Relaxed structures from a DFT study of one CH4 molecule in amorphous Si4O5N2

They can include metastable forms, forms that only their symmetry keeps from distorting, and reference structures, such as a clean host or a free molecule. Many lattices were held, and may come from another functional. Learned potentials proposed many of the starting structures, and made any amorphous part.

A cell of the film with one added CH4 (1 C, 4 H, 20 N, 50 O and 40 Si atoms), relaxed in r2SCAN+rVV10:
115
Lattice="11.5754 -0.0399 0.2041 -0.0436 11.2367 -0.0769 0.205 -0.0752 11.602" pbc="T T T"
N 1.148 5.135 0.274
O 4.793 6.04 0.329
Si 11.483 6.279 0.259
O 3.184 8.761 0.278
O 0.66 7.749 0.384
O 8.958 7.99 0.439
O 8.936 1.235 0.517
Si 10.397 0.535 0.689
O 6.294 0.954 1
H 7.465 5.09 1.091
H 6.333 3.72 1.151
Si 1.971 8.295 1.228
H 8.077 3.436 1.314
O 6.08 8.76 1.373
N 10.299 5.965 1.537
C 7.263 4.124 1.553
Si 2.421 0.085 1.767
Si 4.159 6.011 1.828
Si 1.829 5.389 1.901
Si 9.47 7.475 1.891
O 11.104 3.136 2.019
N 2.659 6.896 1.963
N 1.488 9.803 2.002
O 3.956 11.066 2.038
N 3.271 4.469 2.17
N 10.978 0.368 2.309
Si 5.307 0.797 2.286
N 1.91 1.645 2.439
O 10.497 8.679 2.414
H 7.185 4.235 2.636
Si 10.707 4.642 2.609
Si 0.181 1.886 2.668
O 4.657 2.223 2.718
Si 6.431 7.847 2.668
Si 11.445 9.98 2.734
O 5.356 6.611 2.753
N 8.103 7.324 2.902
Si 3.183 2.883 2.951
N 0.619 5.289 3.106
O 6.188 0.112 3.436
O 9.659 4.302 3.828
N 6.506 8.734 4.16
O 11.552 10.097 4.35
N 11.423 2.335 4.511
Si 8.052 8.015 4.491
N 2.742 3.071 4.606
O 9.097 9.223 4.629
Si 6.235 10.342 4.617
Si 0.552 5.83 4.733
O 8.665 1.976 4.805
Si 9.866 3.073 4.889
Si 1.123 2.997 5.264
O 10.632 6.489 5.289
Si 10.327 9.945 5.366
N 1.363 7.12 5.513
O 4.95 10.418 5.591
O 7.381 11.012 5.563
O 0.701 4.52 5.671
O 8.11 6.982 5.726
O 9.986 0.125 6.048
Si 8.542 0.855 6.001
O 4.553 1.693 6.106
Si 3.313 2.708 6.2
O 9.835 3.556 6.449
Si 11.343 7.49 6.389
O 10.722 8.954 6.554
N 1.693 2.277 6.721
Si 4.813 0.285 6.834
Si 1.883 7.2 7.147
O 2.616 8.623 7.207
O 3.799 3.837 7.26
Si 7.996 6.653 7.298
O 7.193 5.27 7.544
N 8.418 1.546 7.558
O 3.448 11.076 7.552
O 2.809 6.089 7.778
N 0.278 7.241 7.806
O 6.005 0.403 7.925
Si 9.556 2.814 7.886
O 7.112 7.858 7.89
O 9.391 6.565 8.12
Si 3.436 9.584 8.149
Si 1.027 2.431 8.298
O 4.966 9.095 8.33
Si 2.995 4.633 8.419
Si 7.019 1.479 8.549
O 10.974 2.311 8.458
O 6.319 2.942 8.455
Si 7.213 4.244 8.802
Si 5.891 7.933 8.918
O 8.78 3.772 8.961
N 1.546 3.905 9.039
Si 10.557 7.183 9.11
O 1.626 1.216 9.225
O 5.004 6.621 9.174
O 2.795 9.633 9.605
O 9.874 8.576 9.668
N 3.675 4.654 10.007
O 7.366 1.241 10.113
O 6.561 4.86 10.15
Si 5.075 5.52 10.381
O 10.994 6.278 10.402
O 6.525 8.094 10.399
Si 2.178 4.095 10.678
Si 1.706 1.254 10.843
Si 3.523 10.017 10.985
O 5.146 10.223 11
Si 9.338 9.206 11.076
O 2.375 2.644 11.345
N 7.875 10.133 11.255
Si 7.722 0.591 11.55
O 11.719 1.285 11.488
Si 6.408 9.281 11.467
N 2.642 0.083 11.639
O 10.508 10.2 11.593

A cell of the film with one added CH4 (1 C, 4 H, 20 N, 50 O and 40 Si atoms), relaxed in r2SCAN+rVV10:
115
Lattice="11.5754 -0.0399 0.2041 -0.0436 11.2367 -0.0769 0.205 -0.0752 11.602" pbc="T T T"
N 1.147 5.137 0.269
O 4.803 6.02 0.335
Si 11.482 6.28 0.255
O 3.185 8.762 0.277
O 0.657 7.75 0.382
O 8.951 7.999 0.438
O 8.932 1.25 0.517
Si 10.391 0.546 0.687
O 6.297 0.963 0.996
Si 1.968 8.297 1.224
O 6.084 8.783 1.379
N 10.291 5.963 1.527
Si 2.418 0.086 1.76
Si 4.155 6.014 1.828
Si 1.825 5.392 1.897
Si 9.464 7.475 1.886
O 11.112 3.137 2.01
N 2.656 6.898 1.957
N 1.484 9.805 1.995
O 3.953 11.061 2.027
N 3.265 4.473 2.171
N 10.975 0.371 2.305
Si 5.302 0.794 2.274
N 1.909 1.644 2.433
O 10.496 8.677 2.41
Si 10.706 4.64 2.597
Si 0.182 1.886 2.662
O 4.647 2.222 2.684
O 5.351 6.627 2.742
Si 6.43 7.856 2.665
Si 11.441 9.981 2.729
Si 3.18 2.884 2.943
N 8.099 7.322 2.902
N 0.612 5.292 3.099
O 6.173 0.119 3.438
H 6.056 3.87 3.791
O 9.648 4.291 3.804
N 6.506 8.74 4.158
O 11.553 10.098 4.345
N 11.424 2.338 4.504
Si 8.051 8.024 4.489
N 2.744 3.069 4.599
O 9.099 9.229 4.617
Si 6.23 10.347 4.617
H 7.193 4.868 4.716
Si 0.55 5.828 4.728
O 8.677 1.959 4.791
C 6.258 4.311 4.767
Si 9.862 3.069 4.875
H 5.453 4.994 5.05
Si 1.125 2.995 5.258
O 10.63 6.481 5.292
Si 10.33 9.943 5.362
H 6.343 3.523 5.516
N 1.362 7.117 5.507
O 4.95 10.411 5.599
O 7.38 11.013 5.56
O 0.703 4.517 5.666
O 8.115 7.011 5.741
Si 8.547 0.85 5.996
O 9.988 0.117 6.055
O 4.545 1.682 6.105
Si 3.316 2.709 6.194
O 9.826 3.562 6.432
Si 11.343 7.484 6.389
O 10.72 8.946 6.547
N 1.696 2.278 6.715
Si 4.812 0.28 6.84
Si 1.891 7.201 7.138
O 2.623 8.624 7.192
O 3.802 3.834 7.258
Si 8.005 6.678 7.314
N 8.42 1.551 7.548
O 7.198 5.303 7.581
O 3.453 11.072 7.566
O 2.821 6.093 7.771
N 0.29 7.247 7.805
O 6.007 0.406 7.925
Si 9.557 2.82 7.872
O 7.132 7.886 7.914
O 9.409 6.579 8.114
Si 3.436 9.576 8.151
Si 1.029 2.437 8.29
O 4.962 9.08 8.34
O 10.976 2.318 8.441
O 6.329 2.954 8.437
Si 3.001 4.636 8.415
Si 7.022 1.487 8.54
Si 7.223 4.249 8.813
Si 5.898 7.928 8.93
O 8.79 3.775 8.955
N 1.548 3.911 9.033
Si 10.57 7.194 9.109
O 1.622 1.22 9.219
O 5.036 6.596 9.172
O 2.787 9.621 9.604
O 9.884 8.584 9.67
N 3.677 4.655 10.006
O 7.367 1.255 10.106
O 6.572 4.828 10.18
Si 5.087 5.502 10.387
O 10.997 6.281 10.397
O 6.513 8.091 10.417
Si 2.178 4.097 10.674
Si 1.701 1.257 10.837
Si 3.518 10.017 10.98
O 5.141 10.23 10.995
Si 9.336 9.213 11.073
N 7.873 10.143 11.242
O 2.371 2.646 11.34
Si 7.723 0.601 11.542
O 11.715 1.29 11.482
Si 6.405 9.293 11.468
N 2.636 0.083 11.63
O 10.501 10.21 11.594

A cell of the film with one added CH4 (1 C, 4 H, 20 N, 50 O and 40 Si atoms), relaxed in r2SCAN+rVV10:
115
Lattice="11.5754 -0.0399 0.2041 -0.0436 11.2367 -0.0769 0.205 -0.0752 11.602" pbc="T T T"
N 1.15 5.134 0.283
O 4.793 6.012 0.32
Si 11.489 6.28 0.259
O 3.193 8.762 0.275
O 0.667 7.749 0.384
O 8.956 8.002 0.439
O 8.933 1.249 0.52
Si 10.393 0.545 0.69
O 6.297 0.98 0.992
Si 1.978 8.298 1.227
O 6.092 8.794 1.366
N 10.299 5.965 1.531
Si 2.427 0.088 1.768
Si 4.162 6.013 1.819
Si 1.83 5.395 1.911
Si 9.475 7.478 1.885
O 11.115 3.14 2.017
N 2.666 6.9 1.963
N 1.497 9.804 2.002
O 3.964 11.081 2.034
N 3.27 4.476 2.183
N 10.982 0.372 2.306
Si 5.313 0.815 2.28
N 1.916 1.646 2.443
O 10.506 8.68 2.407
Si 10.71 4.643 2.606
Si 6.447 7.863 2.644
Si 0.187 1.888 2.667
O 4.665 2.24 2.717
O 5.382 6.624 2.697
Si 11.452 9.982 2.729
N 8.11 7.322 2.896
Si 3.186 2.887 2.959
N 0.615 5.296 3.111
O 6.196 0.133 3.43
O 9.649 4.297 3.814
N 6.52 8.752 4.134
O 11.56 10.099 4.345
N 11.421 2.338 4.508
Si 8.057 8.022 4.483
N 2.739 3.064 4.614
O 9.105 9.228 4.614
Si 6.242 10.353 4.602
Si 0.548 5.827 4.741
O 8.661 1.976 4.799
Si 9.861 3.073 4.883
H 3.937 5.714 5.137
H 5.714 5.672 5.075
Si 1.118 2.991 5.269
O 10.628 6.484 5.297
H 4.863 7.221 5.321
Si 10.332 9.949 5.357
C 4.853 6.153 5.54
N 1.358 7.114 5.522
O 4.956 10.417 5.579
O 7.385 11.01 5.558
O 0.702 4.516 5.677
O 8.114 7.002 5.73
O 9.991 0.129 6.037
Si 8.545 0.853 5.994
O 4.549 1.689 6.11
Si 3.304 2.696 6.21
O 9.836 3.55 6.445
Si 11.338 7.492 6.393
O 10.719 8.957 6.547
H 4.887 5.984 6.611
N 1.682 2.265 6.725
Si 4.815 0.277 6.829
Si 1.876 7.194 7.158
O 2.627 8.606 7.204
O 3.774 3.814 7.287
Si 8.004 6.659 7.301
O 3.452 11.062 7.545
N 8.419 1.539 7.551
O 7.218 5.269 7.556
O 2.762 6.078 7.833
N 0.273 7.257 7.81
O 6.005 0.395 7.921
Si 9.557 2.804 7.882
O 7.118 7.857 7.901
O 9.398 6.571 8.121
Si 3.438 9.573 8.148
Si 1.02 2.414 8.305
O 4.964 9.077 8.335
O 6.325 2.943 8.433
Si 2.969 4.614 8.44
Si 7.018 1.477 8.538
O 10.969 2.288 8.455
Si 7.225 4.234 8.805
Si 5.89 7.917 8.922
O 8.789 3.758 8.964
N 1.526 3.885 9.061
Si 10.558 7.192 9.114
O 1.629 1.201 9.228
O 5.02 6.589 9.166
O 2.791 9.631 9.603
O 9.873 8.584 9.668
N 3.668 4.633 10.016
O 7.366 1.253 10.104
O 6.566 4.827 10.162
Si 5.077 5.489 10.377
O 10.998 6.285 10.403
O 6.509 8.092 10.406
Si 2.172 4.082 10.695
Si 1.702 1.248 10.846
Si 3.521 10.019 10.98
O 5.143 10.237 10.989
Si 9.335 9.216 11.073
N 7.873 10.147 11.237
O 2.372 2.633 11.36
Si 7.723 0.605 11.542
O 11.714 1.29 11.483
Si 6.406 9.297 11.454
N 2.637 0.077 11.64
O 10.502 10.21 11.594

A cell of the film with one added CH4 (1 C, 4 H, 20 N, 50 O and 40 Si atoms), relaxed in r2SCAN+rVV10:
115
Lattice="11.5754 -0.0399 0.2041 -0.0436 11.2367 -0.0769 0.205 -0.0752 11.602" pbc="T T T"
N 1.26 5.03 0.141
O 3.296 8.657 0.143
O 4.906 5.936 0.195
O 0.772 7.645 0.251
O 9.07 7.887 0.306
O 9.049 1.131 0.384
Si 10.51 0.431 0.555
O 6.406 0.849 0.865
H 7.585 4.977 0.941
H 6.466 3.597 0.997
Si 2.083 8.191 1.094
H 8.207 3.334 1.221
O 6.192 8.657 1.239
C 7.379 4.019 1.419
N 10.411 5.861 1.403
Si 2.533 -0.018 1.633
Si 4.272 5.907 1.694
Si 1.941 5.286 1.767
N 2.772 6.792 1.828
Si 9.582 7.371 1.757
O 11.216 3.032 1.885
N 1.601 9.699 1.867
O 4.068 10.963 1.905
N 3.383 4.366 2.036
N 11.09 0.264 2.176
Si 5.42 0.693 2.152
N 2.023 1.542 2.305
O 10.609 8.575 2.28
Si 0.294 1.782 2.534
H 7.266 4.153 2.496
Si 10.819 4.538 2.475
Si 6.543 7.743 2.533
O 4.771 2.12 2.583
O 5.469 6.507 2.618
Si 11.558 9.876 2.601
Si 3.297 2.78 2.817
N 8.215 7.22 2.768
N 0.731 5.185 2.972
O 6.301 0.009 3.302
O 9.771 4.199 3.694
N 6.618 8.631 4.026
O 0.089 10.031 4.013
N 11.536 2.231 4.378
Si 8.164 7.912 4.356
N 2.855 2.967 4.472
O 9.209 9.12 4.493
Si 6.347 10.239 4.483
Si 0.664 5.726 4.599
O 8.777 1.873 4.672
Si 9.978 2.97 4.755
Si 1.237 2.893 5.13
O 10.743 6.383 5.156
Si 10.439 9.84 5.232
N 1.474 7.016 5.379
O 7.493 10.908 5.429
O 0.815 4.416 5.538
O 5.062 10.316 5.457
O 8.222 6.88 5.592
O 10.098 0.02 5.915
Si 8.655 0.75 5.868
O 4.667 1.591 5.974
Si 3.426 2.605 6.067
O 9.948 3.453 6.314
Si 11.454 7.385 6.256
O 10.831 8.847 6.42
N 1.806 2.173 6.588
Si 4.926 0.182 6.701
Si 1.995 7.098 7.013
O 3.911 3.736 7.125
O 2.728 8.521 7.071
Si 8.109 6.55 7.164
N 8.531 1.442 7.424
O 7.307 5.166 7.408
O 3.562 10.974 7.42
O 2.921 5.988 7.645
N 0.39 7.138 7.672
O 6.118 0.298 7.791
Si 9.668 2.712 7.752
O 7.225 7.754 7.758
O 9.505 6.461 7.985
Si 3.549 9.481 8.014
Si 1.139 2.329 8.164
O 5.078 8.991 8.195
O 11.086 2.209 8.324
O 6.432 2.839 8.32
Si 3.107 4.532 8.285
Si 7.132 1.376 8.415
Si 7.326 4.141 8.667
O 8.892 3.669 8.827
Si 6.003 7.83 8.784
N 1.658 3.803 8.905
O 5.115 6.518 9.04
Si 10.67 7.079 8.976
O 1.738 1.113 9.091
O 9.987 8.471 9.534
O 2.907 9.53 9.471
N 3.787 4.552 9.873
O 7.479 1.139 9.98
O 6.673 4.757 10.014
Si 5.187 5.417 10.246
O 11.106 6.174 10.268
O 6.637 7.99 10.265
Si 2.291 3.992 10.544
Si 1.818 1.151 10.709
Si 3.635 9.914 10.85
Si 9.45 9.102 10.941
O 5.258 10.118 10.865
N 7.988 10.029 11.119
O 0.257 1.22 11.151
O 2.487 2.541 11.21
Si 6.52 9.177 11.333
Si 7.834 0.487 11.416
N 2.755 -0.021 11.504
Si 0.225 6.139 11.523
O 10.62 10.096 11.459

A cell of the film with one added CH4 (1 C, 4 H, 20 N, 50 O and 40 Si atoms), relaxed in r2SCAN+rVV10:
115
Lattice="11.5754 -0.0399 0.2041 -0.0436 11.2367 -0.0769 0.205 -0.0752 11.602" pbc="T T T"
N 2.401 0.273 0.104
N 1.092 5.241 0.342
Si 11.423 6.374 0.325
O 3.13 8.861 0.317
O 4.778 6.11 0.406
O 0.604 7.847 0.432
O 8.867 8.074 0.54
O 8.903 1.324 0.584
Si 10.357 0.607 0.756
O 6.254 1.086 1.054
Si 1.923 8.387 1.272
O 5.996 8.848 1.433
N 10.239 6.046 1.601
Si 2.384 0.176 1.834
Si 4.107 6.096 1.89
Si 1.775 5.484 1.964
N 2.611 6.99 2.008
Si 9.403 7.549 1.974
O 11.08 3.213 2.074
N 1.449 9.89 2.057
O 3.922 11.167 2.102
N 3.216 4.565 2.238
Si 5.27 0.907 2.341
N 10.941 0.443 2.376
N 1.873 1.73 2.51
O 10.46 8.74 2.477
Si 0.145 1.965 2.733
Si 10.663 4.716 2.659
Si 6.354 7.939 2.728
O 4.622 2.333 2.772
O 5.293 6.694 2.826
Si 11.405 10.048 2.795
Si 3.142 2.977 3.015
N 8.021 7.403 2.97
N 0.567 5.372 3.168
O 6.159 0.221 3.485
O 9.593 4.356 3.849
N 6.414 8.836 4.218
O 11.504 10.139 4.415
Si 7.966 8.128 4.539
N 11.386 2.42 4.576
O 8.991 9.363 4.584
N 2.712 3.151 4.672
Si 6.172 10.454 4.671
Si 0.497 5.894 4.799
O 8.621 2.05 4.858
Si 9.817 3.151 4.933
Si 1.093 3.071 5.33
O 10.548 6.47 5.362
Si 10.234 9.998 5.377
N 1.253 7.212 5.585
O 4.88 10.571 5.634
O 7.316 11.106 5.635
O 0.687 4.595 5.741
O 8.055 7.119 5.79
O 9.929 0.182 6.07
Si 8.499 0.934 6.057
O 4.542 1.852 6.237
Si 3.285 2.85 6.281
O 9.781 3.658 6.482
Si 11.21 7.508 6.453
O 10.501 8.93 6.529
N 1.674 2.389 6.801
Si 4.78 0.412 6.91
Si 1.779 7.349 7.214
O 2.472 8.795 7.249
O 3.73 4.035 7.3
Si 7.923 6.755 7.355
N 8.403 1.635 7.615
O 7.111 5.375 7.596
H 0.253 -0.03 7.682
O 3.458 -0.034 7.702
Si 9.52 2.931 7.928
O 2.74 6.287 7.889
N 0.174 7.352 7.875
O 5.984 0.479 7.994
O 7.061 7.969 7.959
O 9.321 6.626 8.165
Si 3.358 9.702 8.191
H 10.319 10.295 8.306
Si 1.009 2.596 8.37
O 4.87 9.15 8.351
O 10.955 2.505 8.514
O 6.284 3.023 8.499
Si 2.944 4.812 8.489
Si 6.999 1.566 8.606
C 11.232 10.756 8.654
Si 7.16 4.337 8.847
O 8.729 3.883 8.995
Si 5.825 8.029 8.971
H 0.275 10.059 8.962
N 1.499 4.075 9.106
O 4.988 6.688 9.232
Si 10.46 7.247 9.186
O 1.658 1.42 9.312
H 11.027 0.315 9.423
O 2.74 9.753 9.659
O 9.718 8.588 9.774
N 3.632 4.772 10.077
O 7.35 1.335 10.17
O 6.527 4.923 10.22
Si 5.051 5.602 10.454
O 10.928 6.349 10.469
O 6.441 8.213 10.455
Si 2.135 4.219 10.746
Si 1.679 1.385 10.926
Si 3.47 10.129 11.038
O 5.09 10.343 11.058
Si 9.252 9.279 11.172
N 7.809 10.23 11.341
O 2.317 2.781 11.446
O 11.683 1.348 11.545
Si 6.336 9.387 11.534
Si 7.684 0.693 11.616
O 10.438 10.263 11.677

A cell of the film with one added CH4 (1 C, 4 H, 20 N, 50 O and 40 Si atoms), relaxed in r2SCAN+rVV10:
115
Lattice="11.6314 -0.2561 0.1706 -0.2457 10.8403 -0.216 0.1691 -0.2202 11.2723" pbc="T T T"
Si 8.294 3.293 0.129
O 6.747 9.863 0.2
O 3.543 6.134 0.282
N 11.207 9.017 0.409
N 8.302 8.064 0.629
O 5.247 1.038 0.829
O 2.005 8.087 0.837
O 8.006 4.701 0.928
O 10.904 0.713 1.018
O 5.5 4.846 1.016
N 2.628 1.935 1.245
O 8.965 2.332 1.255
Si 9.819 8.444 1.301
Si 2.997 7.01 1.533
Si 0.604 8.619 1.466
Si 7.577 9.431 1.565
O 0.079 3.105 1.829
Si 4.094 1.39 1.92
Si 10.378 1.884 1.966
Si 6.804 4.985 1.954
N 10.837 7.389 2.2
N 9.074 9.694 2.329
Si 1.534 2.618 2.422
O 4.27 7.547 2.419
O 2.046 6.307 2.613
O 6.689 6.448 2.638
O 6.442 9.666 2.681
O 4.557 2.634 2.836
N 1.054 9.538 2.801
O 3.757 0.127 2.925
O 6.846 3.884 3.13
O 2.021 3.882 3.332
Si 5.348 6.903 3.448
N 1.387 1.363 3.572
O 6.62 1.355 3.647
N 10.16 1.368 3.574
Si 2.322 -0.084 3.666
O 11.419 5.148 3.706
Si 1.412 5.313 3.706
Si 10.658 6.591 3.696
Si 5.868 2.766 3.752
Si 9.6 -0.243 3.973
Si 6.72 -0.162 4.154
O 4.684 5.604 4.209
O 9.112 6.371 4.187
Si 0.331 9.393 4.38
Si 11.545 1.102 4.611
O 5.89 7.867 4.616
N 10.738 10.306 4.742
N 7.962 10.548 4.777
N 11.519 7.539 4.872
O 5.224 10.322 4.882
N 1.798 10.11 5.081
O 1.684 5.839 5.245
N 5.436 3.209 5.351
Si 5.383 4.942 5.534
O 6.867 5.573 5.553
Si 8.447 5.818 5.571
O 0.119 2.313 5.72
Si 5.268 8.903 5.666
O 9.107 4.374 5.866
Si 0.75 6.988 5.946
O 3.776 8.48 5.989
O 9.091 1.873 6.389
Si 2.476 9.334 6.447
Si 8.202 0.543 6.502
O 6.734 1.181 6.691
Si 5.441 2.139 6.701
O 8.767 6.831 6.798
O 1.461 8.132 6.831
O 4.611 5.364 6.895
O 4.239 1.097 7.029
O 6.122 9.027 7.011
Si 9.07 3.334 7.085
O 11.29 6.125 7.129
Si 11.539 1.991 7.494
N 8.3 10.468 7.713
O 11.127 0.427 7.819
Si 10.03 6.91 7.814
O 2.846 10.098 7.851
O 1.306 2.645 8.042
N 10.492 3.276 7.974
O 10.284 8.51 8.042
N 5.377 3.09 8.082
O 7.897 3.759 8.15
Si 4.517 4.557 8.31
H 3.784 7.66 8.318
Si 6.83 9.724 8.291
Si 9.916 10.113 8.259
Si 4.219 0.349 8.508
O 2.972 4.547 8.733
O 9.813 5.872 9.081
N 5.86 -0.056 9.19
Si 6.615 3.545 9.152
Si 1.634 3.77 9.173
H 2.357 8.27 9.195
O 7.343 8.469 9.215
Si 10.496 4.376 9.299
C 3.292 7.726 9.288
O 0.438 4.82 9.481
N 5.605 4.939 9.6
H 3.058 6.737 9.66
O 10.155 10.324 9.846
N 3.951 1.268 9.954
H 3.933 8.251 9.999
O 9.643 3.568 10.417
O 1.422 0.302 10.503
Si 5.669 1.122 10.511
N 7 2.45 10.47
O 1.826 2.95 10.53
Si 2.491 1.512 10.843
Si 7.21 8.147 10.785
Si 11.348 10.334 10.954
Si 5.256 5.658 11.099
O 6.04 7.084 11.102

A cell of the film with one added CH4 (1 C, 4 H, 20 N, 50 O and 40 Si atoms), relaxed in r2SCAN+rVV10:
115
Lattice="11.6314 -0.2561 0.1706 -0.2457 10.8403 -0.216 0.1691 -0.2202 11.2723" pbc="T T T"
Si 8.248 3.298 0.138
O 3.543 6.363 0.139
O 6.806 9.879 0.189
N 11.232 9.085 0.465
N 8.342 8.07 0.64
O 10.79 0.764 0.933
O 5.246 0.999 0.856
O 7.897 4.719 0.874
O 5.383 4.93 1.027
O 2.086 8.282 0.953
N 2.611 1.871 1.255
O 8.927 2.401 1.312
Si 9.849 8.467 1.319
Si 3.037 7.103 1.501
Si 0.624 8.697 1.523
Si 7.6 9.434 1.572
O 0.085 3.078 1.82
Si 4.08 1.346 1.936
Si 6.723 4.992 1.931
Si 10.353 1.901 1.962
N 10.872 7.413 2.203
Si 1.538 2.601 2.424
O 4.302 7.561 2.431
N 9.084 9.693 2.357
O 2.075 6.294 2.499
O 6.695 6.444 2.64
O 6.444 9.667 2.667
O 4.521 2.608 2.839
N 1.023 9.588 2.882
O 3.751 0.109 2.974
O 6.78 3.876 3.094
O 2.042 3.893 3.277
Si 5.366 6.904 3.462
O 6.601 1.35 3.649
N 1.397 1.388 3.62
N 10.171 1.365 3.571
Si 1.444 5.333 3.626
Si 2.32 -0.065 3.737
O 11.448 5.169 3.659
Si 10.668 6.603 3.685
Si 5.832 2.751 3.75
Si 9.604 -0.236 3.992
Si 6.715 -0.17 4.147
O 4.684 5.609 4.215
O 9.124 6.341 4.165
Si 0.316 9.416 4.451
Si 11.54 1.124 4.633
O 5.94 7.858 4.625
N 10.724 10.335 4.795
N 7.952 10.549 4.773
N 11.498 7.55 4.882
O 5.234 10.303 4.89
O 1.713 5.858 5.166
N 1.8 10.126 5.153
N 5.404 3.186 5.357
Si 5.379 4.926 5.531
O 6.875 5.532 5.53
Si 8.453 5.789 5.547
O 0.109 2.339 5.739
Si 5.291 8.882 5.671
O 9.114 4.351 5.864
Si 0.758 6.963 5.906
O 3.798 8.434 5.954
O 9.082 1.863 6.377
Si 8.191 0.54 6.497
Si 2.516 9.283 6.465
O 6.723 1.177 6.707
Si 5.41 2.11 6.714
O 8.772 6.802 6.772
O 1.485 8.089 6.788
O 4.62 5.364 6.893
O 6.122 9.01 7.03
O 4.235 1.032 7.064
Si 9.055 3.316 7.087
O 11.306 6.079 7.09
Si 11.534 1.984 7.512
N 8.313 10.458 7.692
O 11.14 0.416 7.823
Si 10.048 6.877 7.773
O 2.943 9.944 7.912
N 10.467 3.25 7.991
O 10.3 8.484 7.967
O 1.299 2.63 8.071
N 5.335 3.072 8.089
O 7.866 3.728 8.143
Si 9.928 10.081 8.223
Si 4.497 4.554 8.302
Si 6.861 9.71 8.292
Si 4.251 0.271 8.54
O 2.944 4.586 8.7
H 2.053 6.851 8.765
O 9.823 5.855 9.053
H 0.65 7.884 9.105
N 5.893 -0.092 9.216
Si 6.583 3.526 9.152
Si 1.641 3.767 9.186
O 7.421 8.469 9.205
Si 10.472 4.35 9.309
O 0.403 4.747 9.527
C 1.564 7.462 9.518
N 5.588 4.938 9.589
H 2.221 8.277 9.813
O 10.158 10.242 9.814
N 3.962 1.199 9.973
O 9.595 3.568 10.425
H 1.322 6.846 10.377
O 1.383 0.352 10.476
Si 5.675 1.082 10.535
N 6.966 2.435 10.48
O 1.935 2.979 10.542
Si 2.505 1.499 10.844
Si 7.277 8.162 10.775
Si 11.326 10.359 10.94
Si 5.244 5.726 11.055
O 6.099 7.104 11.056

A cell of the film with one added CH4 (1 C, 4 H, 20 N, 50 O and 40 Si atoms), relaxed in r2SCAN+rVV10:
115
Lattice="11.6314 -0.2561 0.1706 -0.2457 10.8403 -0.216 0.1691 -0.2202 11.2723" pbc="T T T"
Si 8.15 3.333 0.056
H 10.539 5.986 0.051
O 3.432 6.364 0.081
O 6.659 9.905 0.139
H 11.133 4.304 0.307
N 11.12 9.137 0.438
N 8.235 8.128 0.605
O 5.148 1.056 0.807
O 7.787 4.757 0.785
C 10.94 5.261 0.761
O 1.891 8.207 0.824
O 10.708 0.827 0.888
O 5.28 4.95 0.975
H 0.254 5.884 0.974
N 2.521 1.965 1.212
O 8.85 2.469 1.246
Si 9.727 8.559 1.311
Si 2.911 7.11 1.436
Si 0.517 8.754 1.5
Si 7.462 9.489 1.519
H 10.23 5.132 1.571
O -0.003 3.101 1.841
Si 3.99 1.42 1.888
Si 10.255 1.946 1.927
Si 6.629 5.025 1.867
O 4.191 7.599 2.341
N 10.742 7.592 2.292
N 8.941 9.802 2.284
Si 1.458 2.65 2.419
O 2.007 6.328 2.512
O 6.585 6.478 2.578
O 6.313 9.696 2.625
O 4.442 2.683 2.783
O 3.681 0.19 2.942
N 1.025 9.595 2.858
O 6.713 3.911 3.033
O 1.929 3.936 3.306
Si 5.246 6.941 3.388
N 10.059 1.414 3.531
N 1.318 1.407 3.582
O 6.502 1.381 3.602
Si 2.268 -0.026 3.727
Si 5.755 2.796 3.696
O 11.369 5.269 3.705
Si 1.363 5.392 3.657
Si 10.584 6.703 3.728
Si 9.486 -0.184 3.944
Si 6.6 -0.14 4.106
O 4.576 5.638 4.144
O 9.031 6.428 4.155
Si 0.25 9.46 4.413
Si 11.444 1.151 4.564
O 5.793 7.894 4.566
N 10.634 10.359 4.7
O 5.116 10.338 4.849
N 8.086 -0.27 4.946
N 11.438 7.617 4.924
O 1.649 5.92 5.194
N 1.71 10.162 5.154
N 5.317 3.226 5.301
Si 5.277 4.968 5.465
O 6.768 5.583 5.462
Si 8.343 5.84 5.511
Si 5.173 8.917 5.632
O 11.637 2.108 5.838
O 9.004 4.397 5.798
Si 0.686 7.014 5.946
O 3.687 8.476 5.956
O 8.959 1.893 6.286
Si 8.077 0.568 6.45
Si 2.406 9.317 6.485
O 6.609 1.202 6.66
Si 5.303 2.145 6.658
O 8.648 6.845 6.745
O 4.529 5.409 6.83
O 1.406 8.108 6.885
O 4.122 1.073 7.018
Si 8.945 3.34 7.003
O 6.027 9.05 6.978
O 11.189 6.121 7.07
Si 11.436 2.006 7.437
Si 9.925 6.92 7.741
N 8.205 10.503 7.655
O 11.033 0.439 7.751
N 10.361 3.266 7.896
O 2.833 10 7.919
O 1.212 2.643 7.983
N 5.231 3.111 8.028
O 10.186 8.521 7.952
O 7.756 3.753 8.057
Si 4.408 4.598 8.238
Si 9.822 10.122 8.185
Si 6.748 9.754 8.251
Si 4.141 0.335 8.506
O 2.856 4.63 8.632
O 9.686 5.878 9
Si 6.487 3.559 9.084
Si 1.546 3.806 9.073
N 5.779 -0.043 9.173
Si 10.364 4.377 9.201
O 7.307 8.51 9.164
O 0.323 4.83 9.293
N 5.497 4.973 9.529
O 10.068 10.307 9.771
N 3.857 1.28 9.931
O 9.453 3.557 10.277
N 6.862 2.471 10.418
O 1.297 0.398 10.452
Si 5.57 1.139 10.486
O 1.776 3.034 10.46
Si 7.165 8.191 10.733
Si 2.395 1.576 10.802
Si 5.142 5.744 11.002
O 5.998 7.122 11.013
Si 11.478 -0.431 11.117
